Relaxed structures: C2/m Zn2V2O7(110) on Fm-3m MgSe(100)

4 cells of Zn2V2O7(110) on 7 of MgSe(100), with [1-10] along [001]; the film is strained by +2.5% and −3.0% in the plane and +0.0% along its normal. The learned potential PET-MAD placed the film on the substrate, for up to three pairs of terminations. DFT then relaxed up to 6 Å on each side of the interface, with the rest of the substrate held and the rest of the film rigid, and the same atoms of each slab alone.

The interface (49 Mg, 112 O, 49 Se, 32 V and 32 Zn atoms), relaxed in r2SCAN+rVV10:
274
Lattice="3.8544 3.8544 0 -15.4178 11.5633 0 0 0 51.2" pbc="T T F"
Se -1.921 1.92 6.653
Se -5.775 5.774 6.653
Se -1.921 5.774 6.653
Se -9.63 9.629 6.653
Se -5.775 9.629 6.653
Se -13.484 13.483 6.653
Se -9.63 13.483 6.653
Mg -3.849 3.851 6.866
Mg 0.005 3.851 6.866
Mg -7.704 7.705 6.866
Mg -3.849 7.705 6.866
Mg -15.412 11.559 6.866
Mg -11.558 11.56 6.866
Mg -7.704 11.559 6.866
Mg -1.926 1.928 9.389
Mg 1.928 1.928 9.389
Mg -5.781 5.783 9.389
Mg -1.926 5.783 9.389
Mg -9.635 9.637 9.389
Mg -5.781 9.637 9.389
Mg -9.635 13.492 9.389
Se -3.856 3.852 9.496
Se -0.002 3.852 9.496
Se 3.853 3.852 9.496
Se -7.711 7.706 9.496
Se -3.856 7.706 9.496
Se -11.565 11.561 9.496
Se -7.71 11.561 9.496
Mg 0 0 12.184
Se -1.927 1.927 12.184
Se 1.927 1.927 12.184
Mg -3.854 3.854 12.184
Mg 0 3.854 12.184
Se -5.782 5.782 12.184
Se -1.927 5.782 12.184
Mg -7.709 7.709 12.184
Mg -3.854 7.709 12.184
Se -9.636 9.636 12.184
Se -5.782 9.636 12.184
Mg -11.563 11.563 12.184
Mg -7.709 11.563 12.184
Se -9.636 13.491 12.184
Se 0 0 14.909
Mg -1.927 1.927 14.909
Mg 1.927 1.927 14.909
Se -3.854 3.854 14.909
Se 0 3.854 14.909
Mg -5.782 5.782 14.909
Mg -1.927 5.782 14.909
Se -7.709 7.709 14.909
Se -3.854 7.709 14.909
Mg -9.636 9.636 14.909
Mg -5.782 9.636 14.909
Se -11.563 11.563 14.909
Se -7.709 11.563 14.909
Mg -9.636 13.491 14.909
Mg 0 0 17.635
Se -1.927 1.927 17.635
Se 1.927 1.927 17.635
Mg -3.854 3.854 17.635
Mg 0 3.854 17.635
Se -5.782 5.782 17.635
Se -1.927 5.782 17.635
Mg -7.709 7.709 17.635
Mg -3.854 7.709 17.635
Se -9.636 9.636 17.635
Se -5.782 9.636 17.635
Mg -11.563 11.563 17.635
Mg -7.709 11.563 17.635
Se -9.636 13.491 17.635
Mg 1.876 1.904 20.293
Se -0.005 3.837 20.326
Mg -1.985 5.715 20.347
Mg -5.732 9.689 20.348
Se -7.701 11.591 20.342
Mg -1.919 1.9 20.396
Se -3.928 3.812 20.428
Se -3.825 7.664 20.394
Se -7.683 7.793 20.362
Mg -9.652 9.681 20.35
Se -11.569 11.629 20.357
Mg -9.601 13.519 20.375
Se -11.588 15.379 20.375
Mg -5.819 5.808 20.505
Se -5.642 9.792 22.927
Se -1.845 1.826 23.029
Mg -0.009 3.817 23.003
Se -9.529 13.547 22.992
Mg -3.893 3.582 23.126
Mg -3.888 7.7 23.107
Mg -7.628 7.996 23.119
Mg -11.547 11.695 23.07
Mg -7.65 11.656 23.061
Se -2 5.561 23.191
Mg -11.586 15.272 23.151
Se 1.754 1.842 23.335
Se -5.846 5.801 23.314
Se -9.673 9.789 23.261
O 0.18 4.018 25.037
O -3.656 6.99 25.069
O -7.561 11.767 25.127
O -11.39 11.894 25.094
O -11.498 14.815 25.13
O -3.747 3.257 25.167
O -7.412 8.834 25.163
Zn -3.031 5.079 25.622
Zn -10.802 10.004 25.613
Zn 0.925 2.241 25.662
O -4.181 9.565 25.757
V 0.049 5.51 25.877
Zn -6.847 7.186 26.003
V -7.652 10.32 26.016
V -11.508 13.383 25.968
V -3.89 8.05 26.351
O -1.364 5.326 26.8
O -9.148 10.281 26.84
O -12.952 13.376 26.906
O 1.303 5.391 27.057
O -10.226 13.459 27.149
O -5.288 7.443 27.171
O -2.438 8.074 27.312
O -6.488 10.563 27.281
O 0.028 2.058 27.437
O -11.552 10.34 27.507
O -3.695 4.883 27.584
O -7.791 7.686 27.705
V -1.337 1.614 28.329
V -12.964 10.075 28.397
V -5.058 4.464 28.514
V -9.179 7.232 28.485
Zn 1.931 1.982 28.823
Zn -1.904 4.961 28.8
Zn -9.684 10.627 28.777
O 2.521 3.942 29.05
Zn -5.791 7.801 29.03
O -13.621 11.448 29.245
O -1.949 2.899 29.325
O -1.224 6.801 29.28
O -9.778 8.604 29.346
O -9.084 12.499 29.312
O -5.175 9.668 29.405
O -5.768 5.736 29.459
O 0.359 1.889 30.146
O -11.248 10.579 30.141
O -3.463 4.792 30.163
O -7.343 7.652 30.237
O -8.018 10.461 30.239
O -0.29 4.712 30.293
O -4.115 7.609 30.306
O -11.948 13.4 30.29
Zn -3.516 2.746 30.696
Zn -7.371 5.637 30.696
Zn -11.225 8.528 30.696
Zn -15.08 11.419 30.696
V -0.275 3.211 31.085
V -4.129 6.101 31.085
V -7.983 8.992 31.085
V -11.838 11.883 31.085
O -1.617 2.839 32.042
O -5.471 5.73 32.042
O -9.326 8.621 32.042
O -13.18 11.512 32.042
O 0.974 3.439 32.286
O -2.881 6.33 32.286
O -6.735 9.221 32.286
O -10.589 12.111 32.286
O 3.559 4.031 32.544
O -0.295 6.922 32.544
O -4.15 9.813 32.544
O -8.004 12.704 32.544
V 2.212 3.664 33.498
V -1.642 6.555 33.498
V -5.497 9.446 33.498
V -9.351 12.336 33.498
Zn -2.253 3.162 33.89
Zn -6.107 6.053 33.89
Zn -9.962 8.944 33.89
Zn -13.816 11.834 33.89
O -1.664 5.043 34.278
O -5.518 7.934 34.278
O -9.373 10.825 34.278
O -13.227 13.716 34.278
O 1.581 4.99 34.44
O -2.274 7.881 34.44
O -6.128 10.772 34.44
O -9.983 13.663 34.44
O 0.007 0.164 35.175
O -3.847 3.055 35.175
O -7.702 5.946 35.175
O -11.556 8.836 35.175
O -0.603 3.004 35.332
O -4.458 5.895 35.332
O -8.312 8.786 35.332
O -12.167 11.677 35.332
Zn -0.01 4.882 35.727
Zn -3.864 7.773 35.727
Zn -7.719 10.664 35.727
Zn -11.573 13.555 35.727
V -0.622 1.492 36.115
V -4.477 4.383 36.115
V -8.331 7.274 36.115
V -12.186 10.165 36.115
O 1.89 4.975 37.073
O -1.965 7.866 37.073
O -5.819 10.757 37.073
O -9.673 13.648 37.073
O 0.626 1.72 37.316
O -3.228 4.611 37.316
O -7.083 7.502 37.316
O -10.937 10.393 37.316
O -0.643 5.203 37.574
O -4.498 8.094 37.574
O -8.352 10.985 37.574
O -12.207 13.876 37.574
V 1.864 1.945 38.528
V -1.99 4.836 38.528
V -5.845 7.727 38.528
V -9.699 10.618 38.528
Zn 1.254 5.298 38.921
Zn -2.601 8.189 38.921
Zn -6.455 11.079 38.921
Zn -10.309 13.97 38.921
O -2.011 3.325 39.308
O -5.866 6.216 39.308
O -9.72 9.106 39.308
O -13.575 11.997 39.308
O 1.218 3.265 39.431
O -2.636 6.156 39.431
O -6.491 9.047 39.431
O -10.345 11.938 39.431
O -0.963 1.282 40.304
O -4.817 4.173 40.304
O -0.321 5.167 40.261
O -8.672 7.064 40.304
O -4.175 8.058 40.261
O -12.526 9.955 40.304
O -8.03 10.948 40.261
O -11.884 13.839 40.261
Zn -0.351 3.142 40.82
Zn -4.205 6.032 40.82
Zn -8.059 8.923 40.82
Zn -11.914 11.814 40.82
V 2.908 3.651 41.125
V -0.946 6.542 41.125
V -4.801 9.433 41.125
V -8.655 12.323 41.125
O 1.499 3.284 41.986
O -2.356 6.174 41.986
O -6.21 9.065 41.986
O -10.065 11.956 41.986
O -3.613 3.014 42.337
O -7.468 5.905 42.337
O -11.322 8.796 42.337
O -15.177 11.687 42.337
O -0.913 3.139 42.865
O -4.767 6.03 42.865
O -8.622 8.921 42.865
O -12.476 11.812 42.865
V -2.444 2.982 43.643
V -6.298 5.872 43.643
V -10.152 8.763 43.643
V -14.007 11.654 43.643
Zn 0.854 3.403 43.843
Zn -3.001 6.294 43.843
Zn -6.855 9.185 43.843
Zn -10.71 12.075 43.843
O 1.2 5.29 44.348
O -2.655 8.181 44.348
O -6.509 11.072 44.348
O -10.364 13.963 44.348
O 1.139 1.53 44.5
O -2.715 4.42 44.5
O -6.57 7.311 44.5
O -10.424 10.202 44.5

The strained slab of C2/m Zn2V2O7(110) alone (112 O, 32 V and 32 Zn atoms), relaxed in r2SCAN+rVV10:
176
Lattice="3.8544 3.8544 0 -15.4178 11.5633 0 0 0 33.6" pbc="T T F"
O 0.114 4.299 6.955
O -3.431 6.699 7.171
O -7.287 9.223 7.163
O -11.288 11.727 7.304
O -7.521 12.069 7.298
O -12.789 14.1 7.255
O -3.648 3.245 7.36
O -7.43 5.694 7.386
Zn -7 7.484 7.934
Zn -10.971 9.967 7.948
Zn 0.958 2.883 7.983
Zn -3.099 4.979 7.965
V 0.075 5.568 8.047
V -3.735 8.044 8.137
V -7.651 10.585 8.09
V -11.719 13.117 8.15
O -10.289 14.034 8.793
O -5.244 7.794 8.947
O -9.164 10.332 8.862
O -1.345 5.28 9.001
O 1.505 5.251 9.045
O -2.527 8.009 9.407
O -6.448 10.695 9.383
O -12.543 12.708 9.53
O 0.229 2.185 9.607
O -3.769 4.819 9.806
O -7.694 7.585 9.771
O -11.596 10.105 9.809
V -13.229 10.114 10.295
V -1.236 1.632 10.395
V -5.194 4.431 10.641
V -9.132 7.231 10.592
Zn -9.859 10.558 10.848
Zn -5.83 7.803 10.944
Zn 1.938 1.94 11.03
Zn -1.944 4.958 10.967
O -9.607 12.485 11.03
O 2.588 3.963 11.085
O -2.015 2.837 11.353
O -13.694 11.343 11.447
O -5.826 5.781 11.515
O -1.34 6.825 11.497
O -9.744 8.593 11.474
O -5.219 9.648 11.485
O 0.308 1.902 12.267
O -3.482 4.778 12.339
O -7.365 7.683 12.324
O -0.332 4.707 12.392
O -4.145 7.604 12.404
O -11.27 10.516 12.391
O -8.089 10.536 12.428
O -12.035 13.435 12.47
Zn -3.538 2.757 12.828
Zn -7.392 5.648 12.828
Zn -11.246 8.539 12.828
Zn -15.101 11.43 12.828
V -0.296 3.222 13.216
V -4.15 6.112 13.216
V -8.005 9.003 13.216
V -11.859 11.894 13.216
O -1.638 2.85 14.174
O -5.492 5.741 14.174
O -9.347 8.632 14.174
O -13.201 11.523 14.174
O 0.953 3.45 14.417
O -2.902 6.341 14.417
O -6.756 9.232 14.417
O -10.611 12.123 14.417
O 3.538 4.042 14.675
O -0.317 6.933 14.675
O -4.171 9.824 14.675
O -8.026 12.714 14.675
V 2.191 3.675 15.629
V -1.664 6.566 15.629
V -5.518 9.457 15.629
V -9.372 12.348 15.629
Zn -2.274 3.173 16.021
Zn -6.128 6.064 16.021
Zn -9.983 8.955 16.021
Zn -13.837 11.845 16.021
O -1.685 5.054 16.409
O -5.539 7.945 16.409
O -9.394 10.836 16.409
O -13.248 13.727 16.409
O 1.559 5.001 16.571
O -2.295 7.892 16.571
O -6.15 10.783 16.571
O -10.004 13.674 16.571
O -0.014 0.175 17.307
O -3.868 3.066 17.307
O -7.723 5.957 17.307
O -11.577 8.847 17.307
O -0.625 3.015 17.463
O -4.479 5.906 17.463
O -8.334 8.797 17.463
O -12.188 11.688 17.463
Zn -0.031 4.893 17.858
Zn -3.885 7.784 17.858
Zn -7.74 10.675 17.858
Zn -11.594 13.566 17.858
V -0.643 1.503 18.247
V -4.498 4.394 18.247
V -8.352 7.285 18.247
V -12.207 10.176 18.247
O 1.869 4.986 19.204
O -1.986 7.877 19.204
O -5.84 10.768 19.204
O -9.695 13.659 19.204
O 0.605 1.731 19.448
O -3.25 4.622 19.448
O -7.104 7.513 19.448
O -10.959 10.404 19.448
O -0.664 5.214 19.705
O -4.519 8.105 19.705
O -8.373 10.996 19.705
O -12.228 13.887 19.705
V 1.843 1.956 20.659
V -2.011 4.847 20.659
V -5.866 7.738 20.659
V -9.72 10.629 20.659
Zn 1.233 5.309 21.052
Zn -2.622 8.2 21.052
Zn -6.476 11.09 21.052
Zn -10.331 13.981 21.052
O -2.033 3.336 21.439
O -5.887 6.227 21.439
O -9.742 9.117 21.439
O -13.596 12.008 21.439
O 1.197 3.276 21.562
O -2.658 6.167 21.562
O -6.512 9.058 21.562
O -10.366 11.948 21.562
O -0.984 1.293 22.436
O -4.839 4.184 22.436
O -0.342 5.178 22.392
O -8.693 7.075 22.436
O -4.196 8.069 22.392
O -12.547 9.966 22.436
O -8.051 10.96 22.392
O -11.905 13.85 22.392
Zn -0.372 3.153 22.951
Zn -4.226 6.043 22.951
Zn -8.081 8.934 22.951
Zn -11.935 11.825 22.951
V 2.887 3.662 23.256
V -0.967 6.553 23.256
V -4.822 9.444 23.256
V -8.676 12.335 23.256
O 1.477 3.295 24.117
O -2.377 6.185 24.117
O -6.231 9.076 24.117
O -10.086 11.967 24.117
O -3.635 3.025 24.468
O -7.489 5.916 24.468
O -11.343 8.807 24.468
O -15.198 11.698 24.468
O -0.934 3.15 24.996
O -4.788 6.041 24.996
O -8.643 8.932 24.996
O -12.497 11.823 24.996
V -2.465 2.993 25.774
V -6.319 5.883 25.774
V -10.174 8.774 25.774
V -14.028 11.665 25.774
Zn 0.833 3.414 25.974
Zn -3.022 6.305 25.974
Zn -6.876 9.196 25.974
Zn -10.731 12.086 25.974
O 1.178 5.301 26.479
O -2.676 8.192 26.479
O -6.531 11.083 26.479
O -10.385 13.974 26.479
O 1.118 1.541 26.631
O -2.737 4.431 26.631
O -6.591 7.322 26.631
O -10.445 10.213 26.631
